Relaxed structures from a DFT study of these cases:
- a single Cu adatom on bare Ge(100), with buckled dimers (p(2×2))
- a 2-atom Cu cluster on bare Ge(100), with buckled dimers (p(2×2))
- a 3-atom Cu cluster on bare Ge(100), with buckled dimers (p(2×2))
- a 4-atom Cu cluster on bare Ge(100), with buckled dimers (p(2×2))
- a 5-atom Cu cluster on bare Ge(100), with buckled dimers (p(2×2))
- a 6-atom Cu cluster on bare Ge(100), with buckled dimers (p(2×2))

They can include metastable forms and reference structures, such as a clean host or a free molecule. Learned potentials proposed many of the starting structures, and made any amorphous part.

A clean slab (Ge56H16), relaxed in r2SCAN+rVV10 with the first 32 atoms held:
72
Lattice="11.3135 0 0 0 11.3135 0 0 0 28.2" pbc="T T F"
H 3.683 0.842 2.007
H 9.322 0.855 2
H 4.815 1.974 2.007
H 10.459 1.992 2
H 0.855 3.665 2
H 6.499 3.683 2.007
H 1.992 4.802 2
H 7.63 4.815 2.007
H 3.665 6.511 2
H 9.34 6.499 2.007
H 4.802 7.649 2
H 10.472 7.63 2.007
H 0.842 9.34 2.007
H 6.511 9.322 2
H 1.974 10.472 2.007
H 7.649 10.459 2
Ge 2.828 0 2.938
Ge 8.485 0 2.938
Ge 0 2.828 2.938
Ge 5.657 2.828 2.938
Ge 2.828 5.657 2.938
Ge 8.485 5.657 2.938
Ge 0 8.485 2.938
Ge 5.657 8.485 2.938
Ge 1.414 1.414 4.353
Ge 7.071 1.414 4.353
Ge 4.243 4.242 4.353
Ge 9.899 4.242 4.353
Ge 1.414 7.071 4.353
Ge 7.071 7.071 4.353
Ge 4.243 9.899 4.353
Ge 9.899 9.899 4.353
Ge 11.307 0.007 5.761
Ge 8.532 2.781 5.758
Ge 2.781 2.876 5.758
Ge 0.007 5.65 5.761
Ge 5.65 5.664 5.761
Ge 2.876 8.438 5.758
Ge 8.438 8.532 5.758
Ge 5.664 11.306 5.761
Ge 4.217 1.44 7.078
Ge 7.096 4.217 7.078
Ge 9.874 7.096 7.078
Ge 1.44 9.874 7.078
Ge 9.922 1.391 7.263
Ge 1.391 4.266 7.263
Ge 4.266 7.048 7.263
Ge 7.048 9.922 7.263
Ge 2.828 0 8.465
Ge 5.657 2.828 8.465
Ge 8.485 5.657 8.465
Ge 0 8.485 8.465
Ge 8.485 0 8.721
Ge 0 2.828 8.721
Ge 2.828 5.657 8.721
Ge 5.657 8.485 8.721
Ge 1.567 1.445 10.058
Ge 7.102 1.567 10.058
Ge 4.212 4.09 10.058
Ge 9.747 4.212 10.058
Ge 7.223 7.102 10.058
Ge 1.445 7.223 10.058
Ge 9.869 9.747 10.058
Ge 4.09 9.868 10.058
Ge 4.962 0.695 10.84
Ge 6.352 4.962 10.84
Ge 10.618 6.352 10.84
Ge 0.695 10.618 10.84
Ge 3.271 2.386 11.669
Ge 8.043 3.271 11.669
Ge 8.927 8.043 11.669
Ge 2.386 8.927 11.669

A slab (CuGe56H16, net moment 1 μB), relaxed in r2SCAN+rVV10 with the first 32 atoms held:
73
Lattice="11.3135 0 0 0 11.3135 0 0 0 28.2" pbc="T T F"
H 3.683 0.842 2.007
H 9.322 0.855 2
H 4.815 1.974 2.007
H 10.459 1.992 2
H 0.855 3.665 2
H 6.499 3.683 2.007
H 1.992 4.802 2
H 7.63 4.815 2.007
H 3.665 6.512 2
H 9.34 6.499 2.007
H 4.802 7.648 2
H 10.472 7.63 2.007
H 0.842 9.34 2.007
H 6.512 9.322 2
H 1.974 10.472 2.007
H 7.648 10.459 2
Ge 2.828 0 2.938
Ge 8.485 0 2.938
Ge 0 2.828 2.938
Ge 5.657 2.828 2.938
Ge 2.828 5.657 2.938
Ge 8.485 5.657 2.938
Ge 0 8.485 2.938
Ge 5.657 8.485 2.938
Ge 1.414 1.414 4.352
Ge 7.071 1.414 4.352
Ge 4.243 4.242 4.352
Ge 9.899 4.242 4.352
Ge 1.414 7.071 4.352
Ge 7.071 7.071 4.352
Ge 4.243 9.899 4.352
Ge 9.899 9.899 4.352
Ge 11.302 0.008 5.755
Ge 8.509 2.801 5.755
Ge 2.796 2.86 5.767
Ge 0.021 5.636 5.761
Ge 5.649 5.668 5.755
Ge 2.856 8.461 5.755
Ge 8.472 8.498 5.759
Ge 5.664 11.306 5.763
Ge 4.229 1.428 7.11
Ge 7.077 4.228 7.094
Ge 9.897 7.073 7.096
Ge 1.429 9.893 7.093
Ge 9.93 1.428 7.233
Ge 4.228 7.04 7.233
Ge 7.068 9.902 7.238
Ge 1.404 4.253 7.268
Ge 5.674 2.817 8.49
Ge 8.496 5.641 8.471
Ge 0.016 8.474 8.471
Ge 2.839 11.296 8.49
Ge 8.562 0.016 8.729
Ge 0.014 2.814 8.729
Ge 2.842 5.642 8.729
Ge 5.64 8.408 8.729
Cu 6.285 10.685 9.564
Ge 1.579 1.436 10.077
Ge 7.083 1.611 10.093
Ge 4.22 4.078 10.078
Ge 9.761 4.201 10.063
Ge 7.239 7.07 10.069
Ge 1.455 7.209 10.063
Ge 9.899 9.731 10.069
Ge 4.046 9.887 10.093
Ge 10.623 6.347 10.836
Ge 6.365 4.934 10.851
Ge 0.722 10.605 10.851
Ge 5.065 0.591 11.332
Ge 3.243 2.413 11.707
Ge 8.078 3.268 11.706
Ge 8.929 8.04 11.677
Ge 2.389 8.892 11.706

A slab (CuGe56H16, net moment 1 μB), relaxed in r2SCAN+rVV10 with the first 32 atoms held:
73
Lattice="11.3135 0 0 0 11.3135 0 0 0 28.2" pbc="T T F"
H 3.683 0.842 2.007
H 9.322 0.855 2
H 4.815 1.974 2.007
H 10.459 1.992 2
H 0.855 3.665 2
H 6.499 3.683 2.007
H 1.992 4.802 2
H 7.63 4.815 2.007
H 3.665 6.512 2
H 9.34 6.499 2.007
H 4.802 7.648 2
H 10.472 7.63 2.007
H 0.842 9.34 2.007
H 6.512 9.322 2
H 1.974 10.472 2.007
H 7.648 10.459 2
Ge 2.828 0 2.938
Ge 8.485 0 2.938
Ge 0 2.828 2.938
Ge 5.657 2.828 2.938
Ge 2.828 5.657 2.938
Ge 8.485 5.657 2.938
Ge 0 8.485 2.938
Ge 5.657 8.485 2.938
Ge 1.414 1.414 4.352
Ge 7.071 1.414 4.352
Ge 4.243 4.242 4.352
Ge 9.899 4.242 4.352
Ge 1.414 7.071 4.352
Ge 7.071 7.071 4.352
Ge 4.243 9.899 4.352
Ge 9.899 9.899 4.352
Ge 11.303 0.013 5.754
Ge 2.808 2.848 5.765
Ge 8.511 2.804 5.754
Ge 0.011 5.646 5.767
Ge 5.644 5.667 5.754
Ge 2.853 8.459 5.753
Ge 8.461 8.509 5.767
Ge 5.674 11.296 5.762
Ge 4.237 1.419 7.1
Ge 7.082 4.237 7.09
Ge 9.89 7.08 7.121
Ge 1.42 9.887 7.09
Ge 9.896 1.394 7.231
Ge 4.263 7.074 7.231
Ge 1.408 4.248 7.261
Ge 7.066 9.904 7.257
Ge 5.672 2.823 8.474
Ge 8.515 5.606 8.493
Ge 0.05 8.454 8.493
Ge 2.833 11.298 8.474
Ge 8.479 0.007 8.71
Ge 5.649 8.491 8.71
Ge 11.271 2.769 8.751
Ge 2.887 5.698 8.751
Cu 0.583 5.073 9.587
Ge 7.157 7.037 10.039
Ge 9.933 9.813 10.039
Ge 1.579 1.428 10.063
Ge 7.107 1.561 10.074
Ge 4.229 4.078 10.062
Ge 9.722 4.262 10.149
Ge 1.395 7.248 10.149
Ge 4.095 9.863 10.074
Ge 4.959 0.697 10.836
Ge 6.37 4.9 10.883
Ge 0.757 10.6 10.883
Ge 9.168 7.802 11.238
Ge 3.267 2.39 11.67
Ge 8.068 3.22 11.73
Ge 10.956 6.014 11.723
Ge 2.437 8.902 11.73

A clean slab (Ge56H16), relaxed in PBEsol with the first 32 atoms held:
72
Lattice="11.3135 0 0 0 11.3135 0 0 0 28.2" pbc="T T F"
H 3.683 0.842 2.007
H 9.322 0.855 2
H 4.815 1.974 2.007
H 10.459 1.992 2
H 0.855 3.665 2
H 6.499 3.683 2.007
H 1.992 4.802 2
H 7.63 4.815 2.007
H 3.665 6.511 2
H 9.34 6.499 2.007
H 4.802 7.649 2
H 10.472 7.63 2.007
H 0.842 9.34 2.007
H 6.511 9.322 2
H 1.974 10.472 2.007
H 7.649 10.459 2
Ge 2.828 0 2.938
Ge 8.485 0 2.938
Ge 0 2.828 2.938
Ge 5.657 2.828 2.938
Ge 2.828 5.657 2.938
Ge 8.485 5.657 2.938
Ge 0 8.485 2.938
Ge 5.657 8.485 2.938
Ge 1.414 1.414 4.353
Ge 7.071 1.414 4.353
Ge 4.243 4.242 4.353
Ge 9.899 4.242 4.353
Ge 1.414 7.071 4.353
Ge 7.071 7.071 4.353
Ge 4.243 9.899 4.353
Ge 9.899 9.899 4.353
Ge 11.308 0.005 5.764
Ge 8.535 2.779 5.763
Ge 2.779 2.878 5.763
Ge 0.005 5.652 5.764
Ge 5.652 5.662 5.764
Ge 2.878 8.435 5.763
Ge 8.435 8.535 5.763
Ge 5.662 11.308 5.764
Ge 4.215 1.442 7.088
Ge 7.098 4.215 7.088
Ge 9.872 7.098 7.088
Ge 1.442 9.872 7.088
Ge 9.925 1.388 7.271
Ge 1.388 4.269 7.271
Ge 4.269 7.045 7.271
Ge 7.045 9.925 7.271
Ge 2.828 0 8.483
Ge 5.657 2.828 8.483
Ge 8.485 5.657 8.483
Ge 0 8.485 8.483
Ge 8.485 0 8.731
Ge 0 2.828 8.731
Ge 2.828 5.657 8.731
Ge 5.657 8.485 8.731
Ge 1.573 1.456 10.075
Ge 7.112 1.573 10.075
Ge 4.201 4.083 10.075
Ge 9.74 4.201 10.075
Ge 7.23 7.112 10.075
Ge 1.456 7.23 10.075
Ge 9.858 9.74 10.075
Ge 4.083 9.858 10.075
Ge 4.951 0.706 10.828
Ge 6.363 4.95 10.828
Ge 10.607 6.363 10.828
Ge 0.706 10.607 10.828
Ge 3.271 2.386 11.701
Ge 8.043 3.271 11.701
Ge 8.927 8.043 11.701
Ge 2.386 8.927 11.701

A clean slab (Ge56H16), relaxed in PBEsol with the first 32 atoms held:
72
Lattice="11.3135 0 0 0 11.3135 0 0 0 28.2" pbc="T T F"
H 3.683 0.842 2.007
H 9.322 0.855 2
H 4.815 1.974 2.007
H 10.459 1.992 2
H 0.855 3.665 2
H 6.499 3.683 2.007
H 1.992 4.802 2
H 7.63 4.815 2.007
H 3.665 6.511 2
H 9.34 6.499 2.007
H 4.802 7.649 2
H 10.472 7.63 2.007
H 0.842 9.34 2.007
H 6.511 9.322 2
H 1.974 10.472 2.007
H 7.649 10.459 2
Ge 2.828 0 2.938
Ge 8.485 0 2.938
Ge 0 2.828 2.938
Ge 5.657 2.828 2.938
Ge 2.828 5.657 2.938
Ge 8.485 5.657 2.938
Ge 0 8.485 2.938
Ge 5.657 8.485 2.938
Ge 1.414 1.414 4.353
Ge 7.071 1.414 4.353
Ge 4.243 4.242 4.353
Ge 9.899 4.242 4.353
Ge 1.414 7.071 4.353
Ge 7.071 7.071 4.353
Ge 4.243 9.899 4.353
Ge 9.899 9.899 4.353
Ge 8.54 2.778 5.765
Ge 2.778 2.884 5.765
Ge 5.653 5.653 5.769
Ge 11.31 5.653 5.769
Ge 2.884 8.435 5.765
Ge 8.435 8.54 5.765
Ge 5.653 11.31 5.769
Ge 11.31 11.31 5.769
Ge 4.152 1.392 7.094
Ge 7.048 4.152 7.094
Ge 9.809 7.048 7.094
Ge 1.392 9.809 7.094
Ge 9.948 1.405 7.269
Ge 1.405 4.292 7.269
Ge 4.292 7.062 7.269
Ge 7.062 9.948 7.269
Ge 5.604 2.757 8.504
Ge 8.413 5.604 8.504
Ge 11.26 8.413 8.504
Ge 2.757 11.26 8.504
Ge 8.513 0.026 8.727
Ge 0.026 2.856 8.727
Ge 2.856 5.683 8.727
Ge 5.683 8.513 8.727
Ge 1.635 1.556 10.102
Ge 7.213 1.635 10.102
Ge 4.288 4.155 10.054
Ge 9.812 4.288 10.054
Ge 7.292 7.213 10.102
Ge 1.556 7.292 10.102
Ge 9.945 9.812 10.054
Ge 4.155 9.945 10.054
Ge 5.045 0.796 10.806
Ge 6.453 5.045 10.806
Ge 10.702 6.453 10.806
Ge 0.796 10.701 10.806
Ge 3.364 2.469 11.702
Ge 8.126 3.364 11.702
Ge 9.021 8.126 11.702
Ge 2.469 9.021 11.702

A slab (CuGe56H16), relaxed in PBEsol with the first 32 atoms held:
73
Lattice="11.3135 0 0 0 11.3135 0 0 0 28.2" pbc="T T F"
H 3.683 0.842 2.007
H 9.322 0.855 2
H 4.815 1.974 2.007
H 10.459 1.992 2
H 0.855 3.665 2
H 6.499 3.683 2.007
H 1.992 4.802 2
H 7.63 4.815 2.007
H 3.665 6.512 2
H 9.34 6.499 2.007
H 4.802 7.648 2
H 10.472 7.63 2.007
H 0.842 9.34 2.007
H 6.512 9.322 2
H 1.974 10.472 2.007
H 7.648 10.459 2
Ge 2.828 0 2.938
Ge 8.485 0 2.938
Ge 0 2.828 2.938
Ge 5.657 2.828 2.938
Ge 2.828 5.657 2.938
Ge 8.485 5.657 2.938
Ge 0 8.485 2.938
Ge 5.657 8.485 2.938
Ge 1.414 1.414 4.352
Ge 7.071 1.414 4.352
Ge 4.243 4.242 4.352
Ge 9.899 4.242 4.352
Ge 1.414 7.071 4.352
Ge 7.071 7.071 4.352
Ge 4.243 9.899 4.352
Ge 9.899 9.899 4.352
Ge 11.299 0.012 5.766
Ge 8.498 2.812 5.764
Ge 2.799 2.856 5.773
Ge 0.021 5.635 5.766
Ge 5.643 5.674 5.763
Ge 2.844 8.472 5.764
Ge 8.499 8.47 5.76
Ge 5.668 11.301 5.76
Ge 4.237 1.418 7.119
Ge 7.073 4.245 7.117
Ge 9.912 7.055 7.136
Ge 1.416 9.896 7.125
Ge 9.924 1.44 7.241
Ge 4.214 7.046 7.24
Ge 7.086 9.883 7.206
Ge 1.404 4.251 7.274
Ge 2.822 0.008 8.513
Ge 5.648 2.839 8.495
Ge 8.489 5.641 8.511
Ge 0.012 8.476 8.509
Ge 11.309 2.836 8.744
Ge 2.821 5.656 8.744
Ge 5.663 8.402 8.722
Ge 8.569 11.306 8.721
Cu 6.261 10.715 9.424
Ge 1.55 1.452 10.097
Ge 7.112 1.635 10.094
Ge 4.216 4.106 10.088
Ge 9.747 4.204 10.104
Ge 7.248 7.092 10.101
Ge 1.45 7.218 10.101
Ge 9.886 9.726 10.101
Ge 4.032 9.847 10.114
Ge 6.381 4.939 10.82
Ge 10.591 6.377 10.796
Ge 0.724 10.598 10.82
Ge 4.896 0.752 10.9
Ge 3.224 2.442 11.72
Ge 8.931 8.044 11.727
Ge 8.056 3.295 11.759
Ge 2.352 8.906 11.76

A clean slab (Ge56H16), relaxed in rev-vdW-DF2 with the first 32 atoms held:
72
Lattice="11.3135 0 0 0 11.3135 0 0 0 28.2" pbc="T T F"
H 3.683 0.842 2.007
H 9.322 0.855 2
H 4.815 1.974 2.007
H 10.459 1.992 2
H 0.855 3.665 2
H 6.499 3.683 2.007
H 1.992 4.802 2
H 7.63 4.815 2.007
H 3.665 6.511 2
H 9.34 6.499 2.007
H 4.802 7.649 2
H 10.472 7.63 2.007
H 0.842 9.34 2.007
H 6.511 9.322 2
H 1.974 10.472 2.007
H 7.649 10.459 2
Ge 2.828 0 2.938
Ge 8.485 0 2.938
Ge 0 2.828 2.938
Ge 5.657 2.828 2.938
Ge 2.828 5.657 2.938
Ge 8.485 5.657 2.938
Ge 0 8.485 2.938
Ge 5.657 8.485 2.938
Ge 1.414 1.414 4.353
Ge 7.071 1.414 4.353
Ge 4.243 4.242 4.353
Ge 9.899 4.242 4.353
Ge 1.414 7.071 4.353
Ge 7.071 7.071 4.353
Ge 4.243 9.899 4.353
Ge 9.899 9.899 4.353
Ge 11.309 0.004 5.793
Ge 8.531 2.782 5.796
Ge 2.782 2.874 5.796
Ge 0.004 5.652 5.793
Ge 5.652 5.661 5.793
Ge 2.875 8.439 5.796
Ge 8.439 8.531 5.796
Ge 5.661 11.309 5.793
Ge 4.219 1.438 7.155
Ge 7.095 4.219 7.155
Ge 9.876 7.095 7.155
Ge 1.438 9.876 7.155
Ge 9.926 1.388 7.321
Ge 1.388 4.269 7.321
Ge 4.269 7.045 7.321
Ge 7.045 9.926 7.321
Ge 2.828 0 8.581
Ge 5.657 2.828 8.581
Ge 8.485 5.657 8.581
Ge 0 8.485 8.581
Ge 8.485 0 8.807
Ge 0 2.828 8.807
Ge 2.828 5.657 8.807
Ge 5.657 8.485 8.807
Ge 1.568 1.466 10.194
Ge 7.123 1.568 10.194
Ge 4.191 4.089 10.194
Ge 9.745 4.191 10.194
Ge 7.225 7.123 10.194
Ge 1.466 7.225 10.194
Ge 9.848 9.745 10.194
Ge 4.089 9.848 10.194
Ge 4.961 0.695 10.992
Ge 6.352 4.961 10.992
Ge 10.618 6.352 10.992
Ge 0.695 10.618 10.992
Ge 3.248 2.409 11.872
Ge 8.066 3.248 11.872
Ge 8.905 8.065 11.872
Ge 2.409 8.905 11.872

A slab (CuGe56H16), relaxed in rev-vdW-DF2 with the first 32 atoms held:
73
Lattice="11.3135 0 0 0 11.3135 0 0 0 28.2" pbc="T T F"
H 3.683 0.842 2.007
H 9.322 0.855 2
H 4.815 1.974 2.007
H 10.459 1.992 2
H 0.855 3.665 2
H 6.499 3.683 2.007
H 1.992 4.802 2
H 7.63 4.815 2.007
H 3.665 6.512 2
H 9.34 6.499 2.007
H 4.802 7.648 2
H 10.472 7.63 2.007
H 0.842 9.34 2.007
H 6.512 9.322 2
H 1.974 10.472 2.007
H 7.648 10.459 2
Ge 2.828 0 2.938
Ge 8.485 0 2.938
Ge 0 2.828 2.938
Ge 5.657 2.828 2.938
Ge 2.828 5.657 2.938
Ge 8.485 5.657 2.938
Ge 0 8.485 2.938
Ge 5.657 8.485 2.938
Ge 1.414 1.414 4.352
Ge 7.071 1.414 4.352
Ge 4.243 4.242 4.352
Ge 9.899 4.242 4.352
Ge 1.414 7.071 4.352
Ge 7.071 7.071 4.352
Ge 4.243 9.899 4.352
Ge 9.899 9.899 4.352
Ge 11.3 0.011 5.792
Ge 8.492 2.818 5.795
Ge 2.805 2.852 5.807
Ge 0.02 5.636 5.796
Ge 5.646 5.669 5.792
Ge 2.839 8.477 5.795
Ge 8.5 8.47 5.793
Ge 5.668 11.302 5.792
Ge 4.242 1.414 7.189
Ge 7.069 4.246 7.189
Ge 9.914 7.055 7.201
Ge 1.411 9.901 7.189
Ge 9.927 1.447 7.287
Ge 1.406 4.251 7.327
Ge 4.209 7.043 7.287
Ge 7.086 9.884 7.268
Ge 2.821 0.008 8.607
Ge 5.649 2.836 8.607
Ge 8.491 5.643 8.608
Ge 0.014 8.479 8.608
Ge -0.001 2.835 8.824
Ge 2.822 5.657 8.824
Ge 5.659 8.395 8.794
Ge 8.575 11.311 8.795
Cu 6.27 10.7 9.577
Ge 1.545 1.452 10.216
Ge 7.131 1.633 10.221
Ge 4.205 4.111 10.216
Ge 9.755 4.2 10.223
Ge 7.236 7.095 10.218
Ge 1.457 7.215 10.222
Ge 9.875 9.733 10.218
Ge 4.024 9.839 10.221
Ge 6.366 4.948 11.013
Ge 10.6 6.37 10.985
Ge 0.708 10.604 11.013
Ge 4.922 0.735 11.122
Ge 3.189 2.467 11.891
Ge 8.09 3.273 11.935
Ge 8.897 8.073 11.895
Ge 2.383 8.88 11.935

A slab (Cu2Ge56H16), relaxed in r2SCAN+rVV10 with the first 32 atoms held:
74
Lattice="11.3135 0 0 0 11.3135 0 0 0 28.2" pbc="T T F"
H 3.683 0.842 2.007
H 9.322 0.855 2
H 4.815 1.974 2.007
H 10.459 1.992 2
H 0.855 3.665 2
H 6.499 3.683 2.007
H 1.992 4.802 2
H 7.63 4.815 2.007
H 3.665 6.512 2
H 9.34 6.499 2.007
H 4.802 7.648 2
H 10.472 7.63 2.007
H 0.842 9.34 2.007
H 6.512 9.322 2
H 1.974 10.472 2.007
H 7.648 10.459 2
Ge 2.828 0 2.938
Ge 8.485 0 2.938
Ge 0 2.828 2.938
Ge 5.657 2.828 2.938
Ge 2.828 5.657 2.938
Ge 8.485 5.657 2.938
Ge 0 8.485 2.938
Ge 5.657 8.485 2.938
Ge 1.414 1.414 4.352
Ge 7.071 1.414 4.352
Ge 4.243 4.242 4.352
Ge 9.899 4.242 4.352
Ge 1.414 7.071 4.352
Ge 7.071 7.071 4.352
Ge 4.243 9.899 4.352
Ge 9.899 9.899 4.352
Ge 11.291 0.029 5.743
Ge 8.528 2.786 5.747
Ge 5.628 5.679 5.743
Ge 2.871 8.442 5.747
Ge 2.807 2.849 5.769
Ge 0.01 5.646 5.787
Ge 8.449 8.521 5.782
Ge 5.679 11.291 5.758
Ge 7.039 4.194 7.028
Ge 1.462 9.93 7.028
Ge 4.244 1.412 7.088
Ge 9.882 7.088 7.14
Ge 9.896 1.387 7.253
Ge 1.407 4.249 7.277
Ge 4.269 7.073 7.253
Ge 7.059 9.911 7.273
Ge 5.67 2.803 8.467
Ge 8.405 5.53 8.495
Ge 0.126 8.565 8.495
Ge 2.853 11.3 8.468
Ge 5.672 8.476 8.735
Ge 8.494 11.298 8.735
Ge 11.286 2.771 8.757
Ge 2.885 5.685 8.757
Cu 0.574 5.083 9.661
Cu 9.983 6.986 9.722
Ge 1.576 1.391 10.047
Ge 4.266 4.081 10.047
Ge 7.118 1.56 10.075
Ge 7.217 7.11 10.147
Ge 9.861 9.753 10.147
Ge 4.096 9.851 10.074
Ge 9.705 4.231 10.162
Ge 1.426 7.266 10.162
Ge 4.967 0.689 10.816
Ge 6.39 4.958 10.897
Ge 0.699 10.58 10.897
Ge 3.279 2.378 11.64
Ge 8.039 3.223 11.76
Ge 10.946 6.025 11.792
Ge 8.964 8.006 11.758
Ge 2.435 8.931 11.76

A slab (Cu2Ge56H16), relaxed in r2SCAN+rVV10 with the first 32 atoms held:
74
Lattice="11.3135 0 0 0 11.3135 0 0 0 28.2" pbc="T T F"
H 3.683 0.842 2.007
H 9.322 0.855 2
H 4.815 1.974 2.007
H 10.459 1.992 2
H 0.855 3.665 2
H 6.499 3.683 2.007
H 1.992 4.802 2
H 7.63 4.815 2.007
H 3.665 6.512 2
H 9.34 6.499 2.007
H 4.802 7.648 2
H 10.472 7.63 2.007
H 0.842 9.34 2.007
H 6.512 9.322 2
H 1.974 10.472 2.007
H 7.648 10.459 2
Ge 2.828 0 2.938
Ge 8.485 0 2.938
Ge 0 2.828 2.938
Ge 5.657 2.828 2.938
Ge 2.828 5.657 2.938
Ge 8.485 5.657 2.938
Ge 0 8.485 2.938
Ge 5.657 8.485 2.938
Ge 1.414 1.414 4.352
Ge 7.071 1.414 4.352
Ge 4.243 4.242 4.352
Ge 9.899 4.242 4.352
Ge 1.414 7.071 4.352
Ge 7.071 7.071 4.352
Ge 4.243 9.899 4.352
Ge 9.899 9.899 4.352
Ge 11.309 0.011 5.756
Ge 8.514 2.807 5.753
Ge 2.794 2.862 5.768
Ge 0.028 5.628 5.757
Ge 5.646 5.661 5.756
Ge 2.849 8.456 5.753
Ge 8.46 8.51 5.761
Ge 5.659 11.311 5.769
Ge 4.221 1.436 7.114
Ge 7.065 4.212 7.097
Ge 9.901 7.069 7.067
Ge 1.445 9.905 7.096
Ge 9.966 1.465 7.228
Ge 4.192 7.004 7.227
Ge 1.407 4.25 7.281
Ge 7.059 9.911 7.251
Ge 8.505 5.641 8.438
Ge 0.015 8.465 8.437
Ge 5.682 2.797 8.507
Ge 2.86 11.288 8.507
Ge 8.57 0.09 8.685
Ge 5.567 8.4 8.685
Ge 0.041 2.842 8.786
Ge 2.814 5.616 8.786
Cu 6.479 10.492 9.704
Ge 7.158 7.033 9.965
Ge 9.938 9.813 9.965
Ge 1.638 1.437 10.136
Ge 7.055 1.556 10.088
Ge 4.22 4.019 10.136
Ge 9.73 4.253 10.1
Ge 1.404 7.24 10.1
Ge 4.101 9.915 10.088
Ge 6.37 4.893 10.86
Ge 0.764 10.601 10.86
Ge 10.541 6.429 10.975
Ge 8.722 8.249 11.478
Ge 5.403 0.254 11.614
Ge 8.066 3.225 11.692
Ge 2.431 8.904 11.693
Ge 3.449 2.208 11.769
Cu 7.07 9.9 12.093

A slab (Cu2Ge56H16), relaxed in PBEsol with the first 32 atoms held:
74
Lattice="11.3135 0 0 0 11.3135 0 0 0 28.2" pbc="T T F"
H 3.683 0.842 2.007
H 9.322 0.855 2
H 4.815 1.974 2.007
H 10.459 1.992 2
H 0.855 3.665 2
H 6.499 3.683 2.007
H 1.992 4.802 2
H 7.63 4.815 2.007
H 3.665 6.512 2
H 9.34 6.499 2.007
H 4.802 7.648 2
H 10.472 7.63 2.007
H 0.842 9.34 2.007
H 6.512 9.322 2
H 1.974 10.472 2.007
H 7.648 10.459 2
Ge 2.828 0 2.938
Ge 8.485 0 2.938
Ge 0 2.828 2.938
Ge 5.657 2.828 2.938
Ge 2.828 5.657 2.938
Ge 8.485 5.657 2.938
Ge 0 8.485 2.938
Ge 5.657 8.485 2.938
Ge 1.414 1.414 4.352
Ge 7.071 1.414 4.352
Ge 4.243 4.242 4.352
Ge 9.899 4.242 4.352
Ge 1.414 7.071 4.352
Ge 7.071 7.071 4.352
Ge 4.243 9.899 4.352
Ge 9.899 9.899 4.352
Ge 11.287 0.033 5.743
Ge 8.546 2.774 5.745
Ge 2.806 2.853 5.777
Ge 11.309 5.645 5.797
Ge 5.627 5.678 5.753
Ge 2.875 8.446 5.755
Ge 8.448 8.521 5.793
Ge 5.671 11.295 5.767
Ge 6.993 4.117 7.013
Ge 1.407 9.888 7.032
Ge 4.185 1.363 7.111
Ge 9.803 7.018 7.169
Ge 9.922 1.404 7.266
Ge 1.423 4.275 7.284
Ge 4.285 7.089 7.271
Ge 7.077 9.94 7.28
Ge 5.624 2.745 8.499
Ge 0.073 8.506 8.5
Ge 2.785 11.244 8.506
Ge 8.309 5.411 8.574
Ge 8.522 0.014 8.748
Ge 5.707 8.503 8.744
Ge 0.014 2.799 8.772
Ge 2.896 5.719 8.779
Cu 0.557 5.181 9.606
Cu 9.846 6.932 9.695
Ge 4.35 4.16 10.039
Ge 1.67 1.513 10.096
Ge 7.2 1.613 10.117
Ge 9.98 9.83 10.109
Ge 4.142 9.895 10.082
Ge 9.761 4.228 10.206
Ge 1.46 7.329 10.186
Ge 7.294 7.269 10.249
Ge 5.02 0.766 10.784
Ge 6.521 5.051 10.818
Ge 0.832 10.67 10.881
Ge 3.389 2.477 11.677
Ge 8.076 3.29 11.819
Ge 10.987 6.097 11.777
Ge 9.118 8.114 11.783
Ge 2.503 8.98 11.793

A slab (Cu2Ge56H16), relaxed in rev-vdW-DF2 with the first 32 atoms held:
74
Lattice="11.3135 0 0 0 11.3135 0 0 0 28.2" pbc="T T F"
H 3.683 0.842 2.007
H 9.322 0.855 2
H 4.815 1.974 2.007
H 10.459 1.992 2
H 0.855 3.665 2
H 6.499 3.683 2.007
H 1.992 4.802 2
H 7.63 4.815 2.007
H 3.665 6.512 2
H 9.34 6.499 2.007
H 4.802 7.648 2
H 10.472 7.63 2.007
H 0.842 9.34 2.007
H 6.512 9.322 2
H 1.974 10.472 2.007
H 7.648 10.459 2
Ge 2.828 0 2.938
Ge 8.485 0 2.938
Ge 0 2.828 2.938
Ge 5.657 2.828 2.938
Ge 2.828 5.657 2.938
Ge 8.485 5.657 2.938
Ge 0 8.485 2.938
Ge 5.657 8.485 2.938
Ge 1.414 1.414 4.352
Ge 7.071 1.414 4.352
Ge 4.243 4.242 4.352
Ge 9.899 4.242 4.352
Ge 1.414 7.071 4.352
Ge 7.071 7.071 4.352
Ge 4.243 9.899 4.352
Ge 9.899 9.899 4.352
Ge 11.29 0.03 5.774
Ge 2.807 2.849 5.807
Ge 8.525 2.789 5.785
Ge 0.008 5.648 5.826
Ge 5.627 5.679 5.774
Ge 2.868 8.445 5.785
Ge 8.454 8.516 5.822
Ge 5.676 11.294 5.791
Ge 7.032 4.197 7.105
Ge 1.459 9.938 7.105
Ge 4.246 1.41 7.167
Ge 9.883 7.086 7.234
Ge 9.896 1.385 7.313
Ge 1.406 4.25 7.344
Ge 4.271 7.074 7.312
Ge 7.056 9.914 7.33
Ge 5.67 2.804 8.588
Ge 8.399 5.535 8.612
Ge 0.121 8.57 8.611
Ge 2.852 11.299 8.588
Ge 11.286 2.775 8.845
Ge 2.882 5.684 8.845
Ge 5.673 8.478 8.822
Ge 8.492 11.297 8.822
Cu 0.572 5.084 9.858
Cu 9.98 6.989 9.931
Ge 1.576 1.412 10.187
Ge 7.14 1.56 10.217
Ge 4.245 4.081 10.186
Ge 4.097 9.83 10.217
Ge 9.692 4.206 10.295
Ge 7.214 7.137 10.295
Ge 1.45 7.278 10.294
Ge 9.834 9.757 10.294
Ge 4.958 0.698 10.975
Ge 6.393 4.954 11.053
Ge 0.704 10.577 11.053
Ge 3.248 2.409 11.851
Ge 8.062 3.199 11.968
Ge 10.96 6.01 11.997
Ge 8.936 8.035 11.967
Ge 2.458 8.908 11.968
